Relaxed structures from a DFT study of an O vacancy in a stack of amorphous HfO2 between TaN(001) electrodes with 4.8 more O per nm²

They can include metastable forms and reference structures, such as a clean host or a free molecule. Learned potentials proposed many of the starting structures, and made any amorphous part.

A periodic cell (Hf57N65O125Ta65), relaxed in HSE06:
312
Lattice="11.2093 0 0 0 11.2093 0 -0.2153 0.2225 28.7962" pbc="T T T"
Ta 3.673 1.074 0.032
N 10.175 2.203 0.001
Ta 10.819 0.137 0.068
N 5.936 1.371 0.114
Ta 7.952 1.926 0.098
Ta 1.306 2.82 0.086
N 3.336 3.288 0.087
Ta 5.37 3.787 0.068
N 5.168 5.818 0.102
Ta 2.103 9.841 0.081
N 4.252 10.201 0.144
N 8.443 10.854 0.107
Ta 9.756 4.337 0.195
Ta 7.442 6.222 0.162
N 6.959 8.332 0.242
N 11.174 9.253 0.195
N 0.705 4.912 0.251
N 9.473 6.625 0.257
N 2.431 7.701 0.264
N 2.967 5.459 1.53
Ta 1.731 0.607 2.026
N 3.837 1.289 2.15
Ta 7.829 4.047 2.092
N 0.349 7.102 2.092
N 9.129 8.786 2.058
N 6.31 10.467 2.054
N 8.175 1.799 2.21
Ta 10.236 2.504 2.193
N 5.574 3.618 2.171
N 4.697 8.009 2.155
N 10.681 0.213 2.295
Ta 6.016 1.391 2.344
N 1.201 2.787 2.3
Ta 3.308 3.461 2.306
Ta 0.994 5.036 2.34
Ta 4.945 5.78 2.341
N 7.167 6.205 2.348
Ta 6.982 8.461 2.342
N 2.144 9.586 2.281
Ta 4.146 10.292 2.333
Ta 8.453 10.768 2.284
Ta 9.363 6.689 2.395
Ta 2.539 7.372 2.368
Ta 0.047 9.259 2.407
N 9.974 4.617 2.489
N 1.758 0.765 4.231
Ta 3.873 1.001 4.314
N 10.166 2.258 4.343
Ta 5.391 3.789 4.316
N 7.625 4.062 4.329
Ta 0.423 7.163 4.335
Ta 7.965 1.828 4.376
Ta 4.582 7.822 4.362
Ta 8.925 8.729 4.368
Ta 6.398 10.688 4.376
N 8.674 10.934 4.423
Ta 10.88 0.184 4.52
Ta 2.941 5.412 4.476
Ta 7.429 6.324 4.487
N 6.693 8.457 4.505
Ta 1.946 9.841 4.462
N 4.227 10.049 4.545
N 5.853 1.651 4.603
Ta 1.127 2.769 4.562
N 3.308 3.188 4.591
N 0.753 4.989 4.582
N 5.21 5.85 4.58
N 9.597 6.643 4.628
N 2.473 7.685 4.583
Ta 9.827 4.498 4.671
N 11.046 9.225 4.667
Ta 1.601 0.728 6.525
N 5.618 3.789 6.499
N 4.808 7.905 6.549
N 3.728 1.065 6.573
N 8.047 1.848 6.562
Ta 10.201 2.549 6.568
Ta 7.868 4.058 6.566
N 2.814 5.473 6.634
N 7.2 6.228 6.628
N 9.03 8.838 6.632
N 6.288 10.685 6.561
Ta 8.429 10.845 6.599
N 10.592 0.264 6.672
Ta 6.887 8.471 6.71
N 2.08 9.755 6.692
Ta 5.806 1.687 6.829
N 1.232 2.803 6.827
Ta 3.388 3.32 6.844
Ta 0.793 4.835 6.773
Ta 9.352 6.8 6.804
N 0.4 7.098 6.758
Ta 2.65 7.635 6.792
Ta 4.232 10 6.791
Ta 4.948 5.768 6.854
Ta -0.045 9.252 6.925
N 9.905 4.7 7.025
N 1.635 0.685 8.699
Ta 8.082 2.136 8.738
N 10.178 2.397 8.669
N 8.505 10.971 8.726
Ta 10.641 0.096 8.772
Ta 3.896 1.156 8.805
Ta 5.564 3.618 8.81
N 7.74 4.209 8.762
Ta 7.423 6.347 8.782
Ta 4.628 8.134 8.779
Ta 6.373 10.444 8.766
N 0.82 4.965 8.932
Ta 3.025 5.24 8.861
N 2.494 7.582 8.895
N 6.933 8.403 8.934
Ta 1.842 9.757 8.94
N 6.054 1.441 9.007
N 5.163 5.901 8.979
N 9.449 6.821 8.961
Ta 0.327 7.303 8.956
N 4.062 10.224 8.985
N 3.187 3.131 9.083
N 10.827 9.271 9.195
Ta 9.914 4.55 9.314
Ta 0.879 2.544 9.493
Ta 8.801 9.088 9.815
O 11.037 0.907 10.528
O 8.087 2.148 10.753
O 5.471 3.453 10.801
O 7.188 5.983 10.765
O 6.121 10.611 10.763
O 4.047 1.053 10.887
O 10.909 3.518 10.889
O 4.695 8.121 10.937
O 3.467 5.196 10.999
O 0.75 7.076 11.037
O 2.103 9.845 11.022
O 9.714 5.439 11.113
O 1.76 2.169 11.201
Hf 5.252 6.214 11.197
O 9.007 10.376 11.202
Hf 6.111 1.411 11.296
O 8.403 8.084 11.458
Hf 4.183 10.094 11.549
Hf 3.498 3.128 11.63
Hf 0.518 5.224 12.024
Hf 0.727 0.68 12.315
Hf 8.452 6.257 12.44
Hf 8.886 2.657 12.539
Hf 1.317 8.442 12.516
O 0.045 9.992 12.717
O 2.186 4.161 12.922
Hf 9.214 9.427 12.911
O 7.329 1.445 12.967
O 4.854 2.55 12.997
O 7.813 4.304 12.958
O 6.253 6.512 13.008
O 5.149 11.1 12.98
O 10.169 7.617 13.155
O 3.168 9.002 13.225
O 10.524 1.695 13.309
O 2.345 0.898 13.426
O 1.455 6.496 13.436
O 10.513 5.075 13.583
O 7.569 8.818 14.131
Hf 5.724 1.24 14.279
O 9.185 10.791 14.428
O 4.073 6.718 14.586
O 8.638 2.707 14.718
Hf 2.762 5.148 14.673
O 8.299 6.193 14.779
Hf 6.198 7.434 14.787
O 1.097 8.493 14.817
Hf 10.933 6.661 14.852
Hf 7.403 4.257 14.983
O 3.01 3.158 15.24
O 0.495 0.266 15.301
Hf 3.177 8.462 15.317
Hf 2.302 1.182 15.366
Hf 9.897 1.285 15.403
O 4.264 0.716 15.616
O 5.076 9.097 15.613
O 6.824 0.122 15.652
O 5.927 3.029 15.676
O 9.914 8.301 15.808
O 1.475 6.038 15.906
Hf 8.137 9.769 15.922
O 6.211 5.827 16.097
O -0.079 2.727 16.187
Hf 0.251 9.672 16.233
O 2.459 10.137 16.501
O 7.266 8.021 16.645
O 10.364 5.65 16.671
O 3.655 5.036 16.799
O 9.739 10.744 16.849
O 8.269 4.271 16.89
Hf 8.476 6.416 16.931
Hf 4.199 3.104 16.965
Hf 5.321 10.728 16.98
O 3.45 7.528 17.19
O 2.61 1.832 17.343
O 8.918 1.807 17.449
Hf 10.336 3.776 17.56
O 5.401 1.552 17.82
O 7.085 10.148 17.845
Hf 2.047 6.118 17.912
Hf 5.174 6.324 17.872
O 0.764 8.756 17.945
O 0.687 0.382 18.223
Hf 7.181 2.739 18.157
O 1.152 4.253 18.332
O 5.657 4.188 18.378
O 9.345 7.559 18.362
Hf 9.944 0.406 18.739
O 7.255 6.25 18.689
Hf 2.216 10.218 18.748
O 4.361 10.595 18.775
Hf 1.617 2.225 19.035
O 10.782 2.407 19.136
O 5.539 8.035 19.115
Hf 7.569 8.5 19.082
O 3.671 5.848 19.191
O 3.582 3.02 19.252
O 8.441 3.68 19.418
O 9.275 9.816 19.453
O 0.91 6.696 19.555
Hf 10.764 8.317 19.652
Hf 4.645 1.251 19.825
O 6.736 1.557 19.808
O 2.606 0.734 20.022
O 2.887 8.945 20.17
O 0.667 9.96 20.15
O 9.118 1.126 20.449
Hf 4.474 4.43 20.431
O 10.244 4.991 20.47
Hf 8.166 5.41 20.469
O 8.467 7.399 20.747
Hf 4.785 9.021 20.819
Hf 9.971 2.91 21.003
O 6.981 9.427 20.96
Hf 1.044 5.373 21.144
Hf 7.448 0.308 21.32
O 0.954 3.173 21.252
O 6.287 4.893 21.252
O 5.263 11.232 21.363
O 4.85 2.689 21.507
O 3.043 4.988 21.69
O 4.765 7.366 21.85
O 10.82 8.363 21.781
Hf 1.642 9.461 21.907
O 8.491 4.096 22.159
O 1.845 7.207 22.17
O 3.554 9.871 22.43
Hf 8.566 8.534 22.474
O 8.881 10.552 22.467
O 0.768 11.179 22.626
O 7.172 1.639 22.726
O 10.346 1.934 22.692
Hf 6.297 3.464 22.874
O 0.132 5.321 22.88
Hf 3.691 6.408 23.182
O 9.306 6.791 23.173
Hf 4.429 0.245 23.334
Hf 1.02 2.291 23.33
Hf 0.213 7.356 23.582
Hf 9.429 4.827 23.847
Hf 10.342 11.005 23.788
O 2.777 1.272 23.88
O 4.791 4.707 23.875
O 6.232 10.811 24.034
O 7.341 8.308 24.093
O 1.395 9.011 24.076
O 9.95 8.964 24.242
O 5.25 2.103 24.352
O 2.107 3.72 24.372
O 7.528 3.357 24.611
O 2.082 6.582 24.626
O 4.491 7.904 24.55
O 10.767 3.507 24.688
O 9.05 0.954 24.842
O 7.965 5.682 24.87
O 0.482 1.072 25.003
Hf 7.112 1.292 25.072
O 3.792 10.384 25.052
O 10.592 6.215 25.154
Hf 3.925 3.442 25.396
Hf 6.035 9.284 25.362
Hf 8.79 7.492 25.471
Hf 2.798 8.387 25.524
Hf 0.979 4.899 25.696
Hf 2.278 0.374 25.774
Hf 10.09 2.246 26.321
Hf 7.433 4.453 26.435
O 2.87 4.77 26.543
O 7.861 9.036 26.518
O 6.334 11.188 26.563
O 3.416 1.711 26.66
O 7.911 2.211 26.833
O 5.413 3.882 26.78
O 1.948 9.853 26.813
O 0.694 3.203 26.927
O 9.441 4.296 26.86
O 10.323 0.37 27.012
O 7.376 6.46 26.999
O 1.046 6.593 27.086
O 3.552 7.264 27.055
O 10.05 8.079 27.058
O 5.181 9.076 27.177
Ta 2.661 5.909 28.265
Ta 8.756 9.004 28.367
Ta 6.121 10.58 28.417
N 1.37 0.952 28.536
Ta 0.015 7.377 28.594
N 7.324 4.238 28.678
Ta 4.39 8.089 28.732

A periodic cell (Hf57N65O125Ta65, net moment 0.9 μB), relaxed in HSE06:
312
Lattice="11.2093 0 0 0 11.2093 0 -0.2153 0.2225 28.7962" pbc="T T T"
Ta 10.807 0.167 0.045
Ta 3.644 1.163 0.057
N 5.865 1.392 0.103
Ta 7.906 1.937 0.113
Ta 1.112 2.779 0.123
Ta 5.54 3.693 0.103
N 5.152 5.786 0.141
Ta 7.31 6.298 0.122
Ta 2.043 9.803 0.089
N 4.189 10.216 0.134
N 8.375 10.849 0.129
N 3.329 3.274 0.177
Ta 9.748 4.296 0.163
N 0.636 4.906 0.237
N 6.886 8.369 0.231
N 11.113 9.256 0.195
N 9.39 6.614 0.269
N 2.375 7.677 0.266
N 2.929 5.46 1.542
Ta 1.694 0.593 2.047
Ta 10.325 2.432 2.114
Ta 7.655 3.967 2.08
N 0.287 7.091 2.071
N 4.631 8.013 2.121
N 9.042 8.8 2.069
N 6.251 10.446 2.058
N 3.787 1.298 2.151
N 10.641 0.177 2.3
Ta 5.968 1.386 2.342
N 8.175 1.795 2.266
Ta 3.256 3.501 2.302
N 5.48 3.607 2.311
Ta 0.923 5.035 2.342
N 7.12 6.15 2.317
N 2.089 9.573 2.279
Ta 4.11 10.281 2.299
Ta 8.375 10.792 2.275
N 1.237 2.806 2.364
N 9.853 4.554 2.429
Ta 4.916 5.786 2.383
Ta 9.297 6.7 2.404
Ta 2.486 7.362 2.369
Ta 6.887 8.404 2.356
Ta 11.19 9.232 2.403
N 1.697 0.731 4.245
Ta 3.815 0.941 4.263
N 10.14 2.242 4.317
N 7.569 4.036 4.34
Ta 0.317 7.174 4.32
Ta 4.566 7.826 4.33
Ta 7.935 1.817 4.41
Ta 8.855 8.716 4.384
Ta 6.386 10.651 4.377
N 8.625 10.924 4.43
Ta 10.811 0.172 4.536
N 3.244 3.137 4.506
Ta 5.329 3.781 4.512
N 0.698 4.99 4.529
Ta 2.915 5.391 4.505
Ta 7.363 6.3 4.462
Ta 1.895 9.792 4.468
N 4.179 10.03 4.543
N 5.796 1.614 4.579
Ta 1.092 2.777 4.572
N 9.511 6.611 4.635
N 2.42 7.634 4.554
N 6.662 8.439 4.607
Ta 9.768 4.452 4.652
N 5.157 5.858 4.665
N 10.966 9.226 4.67
Ta 1.483 0.679 6.536
N 3.604 1.015 6.477
N 8.001 1.84 6.593
Ta 10.177 2.516 6.554
Ta 7.828 4.043 6.587
N 4.554 8.038 6.58
N 8.896 8.816 6.637
N 6.335 10.674 6.556
Ta 8.45 10.83 6.63
N 10.53 0.247 6.717
Ta 3.467 3.155 6.7
N 5.639 3.787 6.668
Ta 0.695 4.837 6.681
N 2.828 5.371 6.672
N 7.201 6.243 6.671
N 0.359 7.056 6.677
Ta 2.494 7.594 6.737
N 2.094 9.746 6.658
Ta 5.702 1.585 6.765
Ta 9.361 6.827 6.828
Ta 6.656 8.433 6.849
Ta 4.257 10.196 6.836
N 1.204 2.793 6.85
Ta 4.979 5.872 6.945
Ta 11.129 9.223 6.93
N 9.842 4.673 6.986
N 1.585 0.684 8.702
Ta 8.154 2.152 8.738
N 10.231 2.389 8.675
N 8.487 10.949 8.738
Ta 3.833 1.025 8.764
N 7.711 4.176 8.778
N 0.8 4.978 8.808
N 2.477 7.527 8.85
Ta 6.368 10.429 8.784
Ta 10.679 0.11 8.88
N 6.015 1.54 8.927
N 3.202 3.164 8.853
Ta 5.332 3.771 8.857
Ta 3.038 5.332 8.919
Ta 7.389 6.27 8.875
Ta 0.259 7.257 8.927
Ta 4.637 7.951 8.883
Ta 1.842 9.723 8.916
N 9.41 6.762 8.992
N 6.991 8.397 9.048
N 4.08 10.053 9.011
N 5.182 5.879 9.171
N 10.826 9.265 9.201
Ta 1.01 2.759 9.287
Ta 9.903 4.527 9.321
Ta 8.828 9.011 9.866
O 10.832 0.758 10.665
O 8.022 2.216 10.74
O 11.109 3.59 10.762
O 6.116 10.633 10.758
O 4.039 1.007 10.88
O 5.271 3.569 10.853
O 3.132 5.126 10.94
O 7.153 5.924 10.855
O 1.784 2.172 10.979
O 0.696 7.089 11.001
O 4.664 7.96 11.01
O 2.128 9.763 10.98
O 9.683 5.307 11.135
O 8.889 10.309 11.233
Hf 6.071 1.418 11.257
Hf 5.186 5.954 11.391
O 8.583 7.972 11.494
Hf 4.197 9.983 11.546
Hf 3.41 2.997 11.922
Hf 0.576 5.244 12
Hf 0.727 0.796 12.282
Hf 8.489 6.183 12.497
Hf 1.285 8.46 12.507
Hf 8.822 2.543 12.582
O 0.112 10.11 12.715
O 7.395 1.207 12.881
O 5.056 2.366 12.962
O 2.013 4.076 13.024
O 7.819 4.228 12.997
Hf 9.283 9.454 12.954
O 5.152 10.914 13.034
O 6.357 6.502 13.071
O 10.381 7.759 13.207
O 3.138 9.066 13.237
O 2.446 1.307 13.267
O 10.56 1.794 13.322
O 1.575 6.521 13.386
O 10.512 5.216 13.548
O 7.662 8.844 14.166
Hf 5.846 1.047 14.253
O 9.305 10.801 14.479
Hf 2.888 5.178 14.57
O 4.179 6.821 14.616
O 8.571 2.594 14.728
O 8.367 6.192 14.794
Hf 6.259 7.455 14.811
Hf 11.03 6.703 14.883
O 1.158 8.516 14.85
Hf 7.414 4.246 15.017
O 3.225 3.203 15.145
O 0.632 0.354 15.226
Hf 2.448 1.252 15.271
Hf 3.237 8.49 15.316
Hf 9.973 1.332 15.454
O 4.33 0.649 15.575
O 5.138 9.121 15.651
O 6.922 11.301 15.712
O 6.029 2.973 15.767
O 1.571 6.058 15.865
O 9.985 8.319 15.866
Hf 8.251 9.753 15.971
O 6.266 5.82 16.101
Hf 0.355 9.752 16.222
O -0.096 2.798 16.256
O 2.517 10.147 16.527
O 10.447 5.68 16.731
O 7.327 8.023 16.669
O 3.711 5.065 16.792
Hf 4.291 3.154 16.949
O 8.338 4.271 16.878
Hf 8.541 6.419 16.931
O 9.843 10.776 16.868
Hf 5.392 10.707 17.022
O 2.636 1.932 17.21
O 3.484 7.557 17.217
O 8.962 1.776 17.488
Hf 10.346 3.827 17.671
O 5.405 1.525 17.827
Hf 2.093 6.126 17.876
Hf 5.21 6.341 17.869
O 0.799 8.788 17.937
O 7.147 10.139 17.888
O 0.764 0.395 18.139
Hf 7.217 2.702 18.119
O 5.706 4.182 18.376
O 1.202 4.266 18.377
O 9.382 7.528 18.417
O 7.285 6.244 18.676
Hf 2.261 10.218 18.739
Hf 10.033 0.382 18.78
O 4.416 10.564 18.815
Hf 1.672 2.23 18.923
O 5.572 8.034 19.127
Hf 7.602 8.483 19.109
O 10.855 2.377 19.175
O 3.618 3.019 19.217
O 3.715 5.852 19.182
O 8.503 3.668 19.366
O 0.961 6.711 19.535
O 9.312 9.799 19.462
Hf 10.831 8.33 19.621
Hf 4.675 1.259 19.828
O 6.759 1.584 19.807
O 2.637 0.756 19.954
O 0.67 10.037 20.128
O 2.882 8.949 20.183
Hf 4.493 4.428 20.409
O 10.28 4.98 20.393
Hf 8.185 5.392 20.436
O 9.144 1.128 20.45
O 8.414 7.365 20.791
Hf 4.798 9.045 20.809
Hf 10.006 2.903 21.019
O 7.004 9.448 20.963
Hf 1.063 5.379 21.121
O 6.308 4.872 21.237
Hf 7.462 0.329 21.318
O 0.946 3.202 21.334
O 5.284 11.245 21.37
O 4.84 2.687 21.509
O 3.067 4.999 21.672
O 10.846 8.373 21.756
O 4.776 7.397 21.857
Hf 1.646 9.488 21.903
O 8.544 4.119 22.139
O 1.865 7.206 22.168
O 3.555 9.906 22.418
Hf 8.576 8.558 22.456
O 8.886 10.573 22.464
O 0.792 11.19 22.634
O 7.175 1.661 22.727
O 10.35 1.901 22.707
O 0.109 5.36 22.839
Hf 6.284 3.476 22.874
Hf 3.692 6.42 23.167
O 9.319 6.842 23.208
Hf 4.425 0.269 23.335
Hf 1.028 2.322 23.338
Hf 0.238 7.366 23.572
Hf 9.437 4.858 23.846
Hf 10.343 11.054 23.776
O 2.777 1.302 23.897
O 4.793 4.721 23.881
O 6.223 10.836 24.041
O 7.354 8.355 24.083
O 1.429 9.011 24.066
O 9.976 8.998 24.242
O 5.246 2.127 24.357
O 2.112 3.751 24.387
O 7.529 3.402 24.59
O 2.101 6.589 24.636
O 4.505 7.924 24.556
O 10.767 3.523 24.665
O 9.036 0.979 24.849
O 7.992 5.729 24.895
O 0.477 1.084 25.015
O 3.783 10.407 25.048
Hf 7.101 1.324 25.078
O 10.619 6.231 25.145
Hf 6.03 9.298 25.35
Hf 3.926 3.458 25.418
Hf 8.819 7.546 25.431
Hf 2.812 8.397 25.526
Hf 0.969 4.894 25.715
Hf 2.272 0.389 25.78
Hf 10.078 2.247 26.32
Hf 7.424 4.484 26.424
O 7.858 9.049 26.534
O 2.86 4.761 26.592
O 6.312 11.201 26.565
O 3.403 1.734 26.67
O 7.857 2.254 26.823
O 5.422 3.882 26.791
O 9.444 4.329 26.835
O 1.943 9.857 26.818
O 0.668 3.198 26.91
O 10.307 0.343 26.996
O 7.245 6.497 26.995
O 1.039 6.575 27.102
O 3.543 7.256 27.079
O 10.031 8.053 27.064
O 5.137 9.097 27.153
Ta 2.645 5.898 28.277
Ta 8.742 8.987 28.377
Ta 6.051 10.584 28.396
N 1.388 0.929 28.536
Ta -0.023 7.357 28.599
N 9.886 2.416 28.688
N 7.405 4.332 28.652
Ta 4.376 8.106 28.734

A periodic cell (Hf57N65O125Ta65, net moment 1 μB), relaxed in HSE06:
312
Lattice="11.2093 0 0 0 11.2093 0 -0.2153 0.2225 28.7962" pbc="T T T"
Ta 10.775 0.172 0.049
Ta 3.631 1.164 0.069
N 5.834 1.359 0.092
Ta 7.871 1.936 0.113
Ta 1.065 2.768 0.141
Ta 5.527 3.631 0.112
Ta 7.175 6.286 0.092
Ta 1.994 9.781 0.097
N 4.156 10.2 0.143
N 8.357 10.824 0.139
N 3.29 3.25 0.19
Ta 9.728 4.295 0.171
N 5.078 5.752 0.165
N 6.853 8.366 0.229
N 11.075 9.254 0.192
N 0.601 4.896 0.259
N 9.304 6.591 0.259
N 2.343 7.655 0.271
N 2.878 5.441 1.549
Ta 1.651 0.572 2.071
Ta 10.281 2.418 2.12
Ta 7.611 3.944 2.09
N 0.232 7.072 2.071
N 4.589 8.008 2.129
N 9.002 8.771 2.071
N 6.222 10.427 2.083
N 3.741 1.29 2.157
N 10.603 0.157 2.321
Ta 5.926 1.375 2.348
N 8.133 1.771 2.267
Ta 3.207 3.491 2.309
N 5.428 3.598 2.326
N 7.065 6.135 2.303
N 2.056 9.554 2.266
Ta 4.075 10.273 2.299
Ta 8.352 10.774 2.273
N 1.188 2.797 2.389
N 9.813 4.541 2.436
Ta 0.88 5.029 2.363
Ta 4.864 5.78 2.396
Ta 9.231 6.675 2.403
Ta 2.444 7.348 2.37
Ta 6.844 8.385 2.367
Ta 11.153 9.208 2.397
N 1.641 0.698 4.27
Ta 3.757 0.927 4.267
N 10.091 2.242 4.324
N 7.517 4.008 4.335
Ta 0.31 7.18 4.323
Ta 4.546 7.816 4.34
Ta 7.886 1.808 4.405
Ta 8.809 8.721 4.381
Ta 1.871 9.745 4.444
Ta 6.347 10.65 4.391
N 8.584 10.927 4.423
N 3.198 3.128 4.511
Ta 5.278 3.773 4.526
Ta 2.878 5.388 4.504
Ta 7.327 6.247 4.467
N 4.149 10.022 4.545
Ta 10.765 0.184 4.565
N 5.74 1.607 4.583
Ta 1.057 2.78 4.61
Ta 9.735 4.462 4.65
N 0.671 5.004 4.594
N 9.489 6.629 4.628
N 2.417 7.618 4.593
N 6.639 8.42 4.619
N 5.113 5.849 4.683
N 10.928 9.236 4.652
N 3.58 1.018 6.485
Ta 1.458 0.757 6.557
N 7.96 1.837 6.59
Ta 10.134 2.521 6.563
Ta 7.798 4.062 6.572
N 4.504 8.012 6.602
N 8.876 8.804 6.644
N 2.035 9.855 6.582
N 6.272 10.656 6.562
Ta 8.394 10.802 6.594
N 10.487 0.263 6.735
Ta 3.417 3.166 6.705
N 5.605 3.764 6.679
N 2.815 5.419 6.7
N 7.166 6.244 6.667
N 0.323 7.084 6.712
Ta 5.675 1.575 6.777
Ta 0.729 4.827 6.752
Ta 9.324 6.817 6.812
Ta 2.414 7.714 6.815
Ta 4.19 10.18 6.847
N 1.153 2.815 6.913
Ta 6.612 8.428 6.854
Ta 11.119 9.273 6.894
N 9.845 4.681 7.002
Ta 4.941 5.835 6.962
N 1.593 0.639 8.694
Ta 8.091 2.168 8.737
N 10.153 2.386 8.678
N 8.453 10.913 8.729
Ta 3.824 1.055 8.783
N 7.682 4.177 8.772
Ta 6.365 10.41 8.783
Ta 10.527 11.276 8.835
N 5.992 1.535 8.947
N 3.165 3.15 8.859
Ta 5.309 3.753 8.873
N 0.744 5.035 8.884
Ta 2.982 5.313 8.948
Ta 7.359 6.276 8.872
N 2.474 7.46 8.938
Ta 4.608 7.911 8.907
Ta 1.927 9.657 8.856
N 9.383 6.803 8.975
Ta 0.257 7.261 8.969
N 6.965 8.386 9.046
N 4.111 10.051 9.046
N 10.87 9.27 9.14
N 5.145 5.856 9.191
Ta 9.887 4.524 9.321
Ta 0.893 2.539 9.389
Ta 8.851 8.917 9.823
O 11.045 0.913 10.544
O 8.018 2.193 10.734
O 10.978 3.521 10.817
O 6.158 10.609 10.765
O 4.054 1.01 10.896
O 5.265 3.596 10.875
O 7.165 5.923 10.851
O 3.07 5.102 10.975
O 0.697 7.109 11.008
O 4.672 7.937 11.032
O 2.167 9.751 10.984
O 1.823 2.224 11.071
O 9.734 5.4 11.09
O 9.098 10.298 11.141
Hf 6.086 1.383 11.284
Hf 5.21 5.931 11.407
O 8.517 8.01 11.498
Hf 4.216 9.976 11.544
Hf 3.449 3.027 11.976
Hf 0.641 5.225 11.952
Hf 0.794 0.789 12.292
Hf 8.88 2.553 12.549
Hf 8.544 6.194 12.49
Hf 1.327 8.47 12.496
O 0.149 10.114 12.701
O 7.456 1.198 12.881
Hf 9.309 9.473 12.912
O 5.117 2.387 12.986
O 7.88 4.239 12.97
O 5.197 10.957 13.007
O 2.022 4.068 13.075
O 6.392 6.47 13.083
O 10.365 7.767 13.189
O 3.179 9.083 13.244
O 2.483 1.274 13.299
O 10.589 1.757 13.303
O 1.597 6.523 13.365
O 10.549 5.219 13.496
O 7.68 8.851 14.148
Hf 5.903 1.058 14.261
O 9.348 10.784 14.469
Hf 2.917 5.175 14.583
O 4.204 6.829 14.606
O 8.618 2.609 14.704
O 8.432 6.185 14.786
Hf 11.051 6.693 14.849
Hf 6.283 7.463 14.799
O 1.18 8.515 14.827
Hf 7.456 4.255 14.993
O 3.271 3.187 15.148
O 0.654 0.351 15.223
Hf 2.486 1.217 15.299
Hf 3.263 8.495 15.309
Hf 9.999 1.329 15.44
O 4.385 0.646 15.575
O 5.165 9.127 15.646
O 6.974 11.305 15.716
O 6.086 2.974 15.782
O 1.594 6.067 15.853
O 10.011 8.307 15.86
Hf 8.287 9.743 15.954
O 6.303 5.823 16.083
O -0.069 2.794 16.246
Hf 0.372 9.746 16.2
O 2.537 10.174 16.498
O 10.484 5.678 16.718
O 7.353 8.021 16.653
O 3.74 5.069 16.777
Hf 4.325 3.155 16.943
O 8.372 4.277 16.866
Hf 8.581 6.424 16.917
O 9.871 10.774 16.862
Hf 5.436 10.708 17.02
O 2.674 1.929 17.22
O 3.51 7.565 17.207
O 8.989 1.778 17.478
Hf 10.375 3.829 17.657
O 5.437 1.529 17.823
Hf 2.121 6.132 17.863
Hf 5.244 6.345 17.857
O 0.836 8.8 17.92
O 7.186 10.137 17.883
O 0.792 0.412 18.137
Hf 7.245 2.71 18.098
O 5.734 4.194 18.366
O 1.235 4.269 18.372
O 9.414 7.537 18.406
O 7.316 6.25 18.661
Hf 2.288 10.233 18.727
Hf 10.058 0.388 18.774
O 4.441 10.571 18.803
Hf 1.697 2.238 18.928
O 5.6 8.038 19.118
Hf 7.632 8.486 19.098
O 10.877 2.386 19.169
O 3.648 3.026 19.211
O 3.745 5.859 19.168
O 8.523 3.67 19.359
O 0.99 6.716 19.518
O 9.344 9.801 19.462
Hf 10.868 8.338 19.601
Hf 4.701 1.267 19.823
O 6.783 1.596 19.8
O 2.665 0.761 19.955
O 0.697 10.051 20.113
O 2.908 8.961 20.172
O 9.168 1.139 20.443
Hf 4.52 4.437 20.398
O 10.306 4.983 20.37
Hf 8.209 5.394 20.424
O 8.436 7.365 20.78
Hf 4.824 9.048 20.801
Hf 10.027 2.915 21.011
O 7.033 9.458 20.95
Hf 1.089 5.378 21.102
O 6.333 4.879 21.232
Hf 7.477 0.347 21.31
O 0.972 3.201 21.321
O 5.308 11.254 21.367
O 4.862 2.695 21.502
O 3.094 4.998 21.663
O 10.879 8.379 21.735
O 4.8 7.405 21.854
Hf 1.673 9.506 21.891
O 8.576 4.142 22.139
O 1.896 7.195 22.145
Hf 8.616 8.58 22.415
O 3.582 9.913 22.408
O 8.908 10.594 22.445
O 0.828 11.204 22.627
O 7.196 1.674 22.73
O 10.375 1.908 22.702
O 0.126 5.357 22.816
Hf 6.297 3.485 22.869
Hf 3.716 6.421 23.163
O 9.352 6.869 23.203
Hf 4.437 0.273 23.337
Hf 1.056 2.349 23.336
Hf 0.294 7.361 23.54
Hf 10.358 11.112 23.746
O 2.799 1.332 23.901
O 4.807 4.725 23.882
Hf 9.444 4.887 23.861
O 1.479 9.002 24.039
O 7.408 8.401 24.052
O 6.228 10.841 24.05
O 10.036 9.038 24.218
O 5.265 2.136 24.356
O 2.122 3.77 24.39
O 7.54 3.463 24.582
O 2.141 6.596 24.633
O 4.543 7.933 24.557
O 10.766 3.547 24.668
O 9.041 1.008 24.843
O 0.488 1.106 25.002
O 8.08 5.803 24.992
O 3.772 10.418 25.037
Hf 7.105 1.337 25.081
O 10.676 6.257 25.122
Hf 6.064 9.284 25.348
Hf 3.932 3.449 25.422
Hf 8.926 7.634 25.37
Hf 2.846 8.412 25.524
Hf 0.98 4.901 25.725
Hf 2.266 0.39 25.779
Hf 10.067 2.267 26.327
Hf 7.403 4.508 26.438
O 7.86 8.991 26.545
O 2.868 4.755 26.609
O 6.343 11.186 26.56
O 3.394 1.729 26.676
O 7.839 2.265 26.817
O 5.412 3.844 26.797
O 1.935 9.858 26.815
O 0.655 3.206 26.922
O 9.429 4.341 26.855
O 10.312 0.365 26.993
O 6.942 6.446 27.012
O 1.035 6.538 27.119
O 3.534 7.269 27.096
O 10.042 8.035 27.071
O 5.115 9.122 27.138
Ta 2.642 5.89 28.288
Ta 8.746 8.941 28.397
Ta 6.024 10.582 28.39
N 1.377 0.923 28.56
Ta -0.038 7.33 28.624
N 9.848 2.416 28.692
N 7.385 4.339 28.664
Ta 4.376 8.124 28.741
